Relaxed surfaces of La6Au2C (P21/c)

Miller indices refer to the conventional cell with roughly a = 6.9 Å, b = 7.6 Å, c = 12.5 Å, beta = 123.0°. A slab's termination, or an adsorbate's site, needn't be the most stable one. Unless it was free, the lattice is the bulk crystal's, which may come from another functional.

A (10-2) slab with N added as an adsorbate (8 Au, 4 C, 24 La and 1 N atoms), relaxed in RPBE with the first 22 atoms held:
37
Lattice="7.6528 0 0 0 12.7865 0 0 0 25.5499" pbc="T T F"
La 3.594 4.241 6.782
La 0.233 10.635 6.782
La 5.012 0.909 7.133
La 6.467 7.302 7.133
Au 0.815 5.04 7.767
Au 3.011 11.433 7.767
La 1.522 1.572 7.954
La 2.305 7.966 7.954
C 3.842 2.587 8.547
C 7.637 8.98 8.547
La 6.152 3.75 9.34
La 5.327 10.144 9.34
Au 6.855 0.157 9.525
Au 4.624 6.55 9.525
La 2.552 4.276 10.204
La 1.275 10.669 10.204
La 4.044 0.978 10.747
La 7.436 7.371 10.747
La 0.217 1.518 12.303
La 3.609 7.911 12.303
La 5.101 4.613 12.846
La 6.378 11.006 12.846
Au 3.011 2.324 13.264
Au 0.771 8.737 13.522
La 1.535 5.18 13.692
La 2.294 11.565 13.675
C 3.818 6.375 14.455
C 0.072 12.594 14.542
La 6.056 7.293 15.07
La 5.129 1.072 15.323
Au 6.897 3.942 15.293
Au 4.581 10.29 15.303
La 2.62 7.934 15.876
La 1.405 1.713 16.022
La 7.457 11.013 16.212
N 3.568 2.293 16.55
La 4.107 4.396 16.571

A (10-2) slab with N added as an adsorbate (8 Au, 4 C, 24 La and 1 N atoms), relaxed in RPBE with the first 22 atoms held:
37
Lattice="7.6528 0 0 0 12.7865 0 0 0 25.5499" pbc="T T F"
La 3.594 4.241 6.782
La 0.233 10.635 6.782
La 5.012 0.909 7.133
La 6.467 7.302 7.133
Au 0.815 5.04 7.767
Au 3.011 11.433 7.767
La 1.522 1.572 7.954
La 2.305 7.966 7.954
C 3.842 2.587 8.547
C 7.637 8.98 8.547
La 6.152 3.75 9.34
La 5.327 10.144 9.34
Au 6.855 0.157 9.525
Au 4.624 6.55 9.525
La 2.552 4.276 10.204
La 1.275 10.669 10.204
La 4.044 0.978 10.747
La 7.436 7.371 10.747
La 0.217 1.518 12.303
La 3.609 7.911 12.303
La 5.101 4.613 12.846
La 6.378 11.006 12.846
Au 3.003 2.324 13.49
Au 0.774 8.738 13.535
La 1.522 5.202 13.75
La 2.303 11.553 13.696
C 3.779 6.288 14.168
C 0.006 12.702 14.493
La 5.351 0.93 15.067
Au 6.846 3.791 15.25
La 6.063 7.322 15.328
Au 4.613 10.401 15.318
La 1.188 1.574 15.909
La 2.763 7.951 16.055
La 7.436 11.077 16.27
La 4.095 4.676 16.481
N 4.492 6.756 16.94

A (10-2) slab (8 Au, 4 C and 24 La atoms), relaxed in RPBE with the first 22 atoms held:
36
Lattice="7.6528 0 0 0 12.7865 0 0 0 25.5499" pbc="T T F"
La 3.594 4.241 6.782
La 0.233 10.635 6.782
La 5.012 0.909 7.133
La 6.467 7.302 7.133
Au 0.815 5.04 7.767
Au 3.011 11.433 7.767
La 1.522 1.572 7.954
La 2.305 7.966 7.954
C 3.842 2.587 8.547
C 7.637 8.98 8.547
La 6.152 3.75 9.34
La 5.327 10.144 9.34
Au 6.855 0.157 9.525
Au 4.624 6.55 9.525
La 2.552 4.276 10.204
La 1.275 10.669 10.204
La 4.044 0.978 10.747
La 7.436 7.371 10.747
La 0.217 1.518 12.303
La 3.609 7.911 12.303
La 5.101 4.613 12.846
La 6.378 11.006 12.846
Au 3.027 2.342 13.528
Au 0.802 8.735 13.532
La 1.502 5.14 13.713
La 2.327 11.532 13.715
C 3.811 6.302 14.506
C 0.012 12.697 14.505
La 5.351 0.928 15.099
La 6.13 7.323 15.091
Au 6.84 3.852 15.279
Au 4.643 10.248 15.285
La 1.186 1.588 15.92
La 2.644 7.978 15.923
La 4.059 4.645 16.267
La 7.424 11.04 16.267

A (10-2) slab with H added as an adsorbate (8 Au, 4 C, 1 H and 24 La atoms), relaxed in r2SCAN with the first 22 atoms held:
37
Lattice="7.5038 0 0 0 12.6258 0 0 0 25.4859" pbc="T T F"
La 3.524 4.212 6.814
La 0.228 10.524 6.814
La 4.894 0.849 7.124
La 6.362 7.162 7.124
Au 0.814 4.98 7.845
Au 2.938 11.293 7.845
La 1.451 1.56 7.932
La 2.301 7.873 7.932
C 3.768 2.536 8.527
C 7.488 8.849 8.527
La 6.063 3.664 9.365
La 5.192 9.977 9.365
Au 6.708 0.116 9.501
Au 4.548 6.429 9.501
La 2.522 4.178 10.225
La 1.23 10.491 10.225
La 3.927 0.91 10.715
La 7.328 7.223 10.715
La 0.175 1.482 12.271
La 3.576 7.795 12.271
La 4.981 4.528 12.761
La 6.274 10.84 12.761
Au 3 2.254 13.386
Au 0.787 8.603 13.477
La 1.466 5.024 13.597
La 2.308 11.367 13.603
C 3.732 6.175 14.463
C 0.022 12.494 14.478
La 6.012 7.154 15.031
Au 4.537 10.061 15.138
La 5.141 0.903 15.187
Au 6.744 3.769 15.159
La 2.593 7.829 15.84
La 1.266 1.591 15.866
La 7.294 10.833 16.13
La 4.018 4.376 16.206
H 3.533 2.036 16.722

A (10-2) slab with H added as an adsorbate (8 Au, 4 C, 1 H and 24 La atoms), relaxed in r2SCAN with the first 22 atoms held:
37
Lattice="7.5038 0 0 0 12.6258 0 0 0 25.4859" pbc="T T F"
La 3.524 4.212 6.814
La 0.228 10.524 6.814
La 4.894 0.849 7.124
La 6.362 7.162 7.124
Au 0.814 4.98 7.845
Au 2.938 11.293 7.845
La 1.451 1.56 7.932
La 2.301 7.873 7.932
C 3.768 2.536 8.527
C 7.488 8.849 8.527
La 6.063 3.664 9.365
La 5.192 9.977 9.365
Au 6.708 0.116 9.501
Au 4.548 6.429 9.501
La 2.522 4.178 10.225
La 1.23 10.491 10.225
La 3.927 0.91 10.715
La 7.328 7.223 10.715
La 0.175 1.482 12.271
La 3.576 7.795 12.271
La 4.981 4.528 12.761
La 6.274 10.84 12.761
Au 2.948 2.293 13.467
Au 0.781 8.573 13.497
La 1.413 5.09 13.62
La 2.276 11.332 13.603
C 3.704 6.148 14.467
C 0.003 12.49 14.483
La 5.162 0.795 15.056
La 6.025 7.172 15.067
Au 4.543 10.048 15.134
Au 6.712 3.771 15.172
La 1.15 1.545 15.883
La 2.598 7.861 15.873
La 3.989 4.456 16.151
La 7.265 10.819 16.177
H 6.333 2.407 16.497

A (10-2) slab with CO added as an adsorbate (8 Au, 5 C, 24 La and 1 O atoms), relaxed in r2SCAN with the first 22 atoms held:
38
Lattice="7.5038 0 0 0 12.6258 0 0 0 25.4859" pbc="T T F"
La 3.524 4.212 6.814
La 0.228 10.524 6.814
La 4.894 0.849 7.124
La 6.362 7.162 7.124
Au 0.814 4.98 7.845
Au 2.938 11.293 7.845
La 1.451 1.56 7.932
La 2.301 7.873 7.932
C 3.768 2.536 8.527
C 7.488 8.849 8.527
La 6.063 3.664 9.365
La 5.192 9.977 9.365
Au 6.708 0.116 9.501
Au 4.548 6.429 9.501
La 2.522 4.178 10.225
La 1.23 10.491 10.225
La 3.927 0.91 10.715
La 7.328 7.223 10.715
La 0.175 1.482 12.271
La 3.576 7.795 12.271
La 4.981 4.528 12.761
La 6.274 10.84 12.761
Au 2.944 2.264 13.29
Au 0.74 8.591 13.46
La 1.408 5.138 13.642
La 2.267 11.384 13.68
C 3.822 6.27 14.322
C 7.458 12.532 14.497
La 5.229 0.98 15
La 5.98 7.119 15.168
Au 4.553 10.129 15.191
Au 6.555 3.852 15.298
La 2.506 7.82 15.845
La 1.291 1.963 15.886
C 1.277 4.347 16.116
O 1.446 5.71 16.19
La 7.274 10.937 16.188
La 3.755 4.589 16.391

A (10-2) slab with H added as an adsorbate (8 Au, 4 C, 1 H and 24 La atoms), relaxed in r2SCAN with the first 18 atoms held:
37
Lattice="7.5038 0 0 0 12.6258 0 0 0 25.4859" pbc="T T F"
La 3.524 4.212 6.814
La 0.228 10.525 6.814
La 4.893 0.85 7.124
La 6.362 7.163 7.124
Au 0.814 4.981 7.845
Au 2.938 11.294 7.845
La 1.451 1.561 7.932
La 2.301 7.873 7.932
C 3.768 2.536 8.527
C 7.488 8.849 8.527
La 6.064 3.665 9.365
La 5.192 9.977 9.365
Au 6.708 0.116 9.501
Au 4.548 6.429 9.501
La 2.523 4.178 10.225
La 1.229 10.491 10.225
La 3.927 0.91 10.715
La 7.328 7.223 10.715
La 0.166 1.493 12.29
La 3.578 7.783 12.259
La 5.019 4.498 12.804
La 6.262 10.886 12.795
Au 3.006 2.246 13.39
Au 0.784 8.621 13.469
La 1.481 5.021 13.603
La 2.303 11.379 13.622
C 3.738 6.171 14.467
C 0.01 12.508 14.502
La 6.015 7.163 15.037
Au 4.532 10.063 15.148
La 5.134 0.924 15.215
Au 6.762 3.806 15.215
La 2.584 7.836 15.831
La 1.261 1.611 15.877
La 4.012 4.391 16.233
La 7.282 10.851 16.158
H 3.522 2.052 16.744

A (10-2) slab with CO added as an adsorbate (8 Au, 5 C, 24 La and 1 O atoms), relaxed in r2SCAN with the first 18 atoms held:
38
Lattice="7.5038 0 0 0 12.6258 0 0 0 25.4859" pbc="T T F"
La 3.524 4.212 6.814
La 0.228 10.525 6.814
La 4.893 0.85 7.124
La 6.362 7.163 7.124
Au 0.814 4.981 7.845
Au 2.938 11.294 7.845
La 1.451 1.561 7.932
La 2.301 7.873 7.932
C 3.768 2.536 8.527
C 7.488 8.849 8.527
La 6.064 3.665 9.365
La 5.192 9.977 9.365
Au 6.708 0.116 9.501
Au 4.548 6.429 9.501
La 2.523 4.178 10.225
La 1.229 10.491 10.225
La 3.927 0.91 10.715
La 7.328 7.223 10.715
La 0.165 1.495 12.242
La 3.624 7.878 12.281
La 5.022 4.536 12.925
La 6.227 10.894 12.864
Au 2.948 2.303 13.276
Au 0.735 8.631 13.429
La 1.429 5.21 13.674
La 2.246 11.435 13.706
C 3.847 6.364 14.355
C 7.449 12.599 14.531
La 5.233 1.085 15.055
La 5.989 7.218 15.229
Au 4.531 10.278 15.306
Au 6.556 3.962 15.448
La 2.496 7.931 15.841
La 1.319 2.067 15.873
C 1.278 4.45 16.146
O 1.445 5.82 16.212
La 7.285 11.065 16.274
La 3.737 4.714 16.493

A (10-2) slab (8 Au, 4 C and 24 La atoms), relaxed in r2SCAN with the first 18 atoms held:
36
Lattice="7.5038 0 0 0 12.6258 0 0 0 25.4859" pbc="T T F"
La 3.524 4.212 6.814
La 0.228 10.525 6.814
La 4.893 0.85 7.124
La 6.362 7.163 7.124
Au 0.814 4.981 7.845
Au 2.938 11.294 7.845
La 1.451 1.561 7.932
La 2.301 7.873 7.932
C 3.768 2.536 8.527
C 7.488 8.849 8.527
La 6.064 3.665 9.365
La 5.192 9.977 9.365
Au 6.708 0.116 9.501
Au 4.548 6.429 9.501
La 2.523 4.178 10.225
La 1.229 10.491 10.225
La 3.927 0.91 10.715
La 7.328 7.223 10.715
La 0.176 1.483 12.258
La 3.575 7.8 12.261
La 4.977 4.531 12.749
La 6.276 10.84 12.753
Au 2.949 2.284 13.482
Au 0.8 8.596 13.485
La 1.435 5.047 13.614
La 2.314 11.359 13.618
C 3.733 6.173 14.456
C 0.014 12.485 14.458
La 5.207 0.834 15.038
La 6.046 7.148 15.04
Au 6.689 3.726 15.124
Au 4.565 10.037 15.129
La 1.14 1.543 15.86
La 2.61 7.856 15.859
La 3.98 4.493 16.159
La 7.272 10.81 16.165
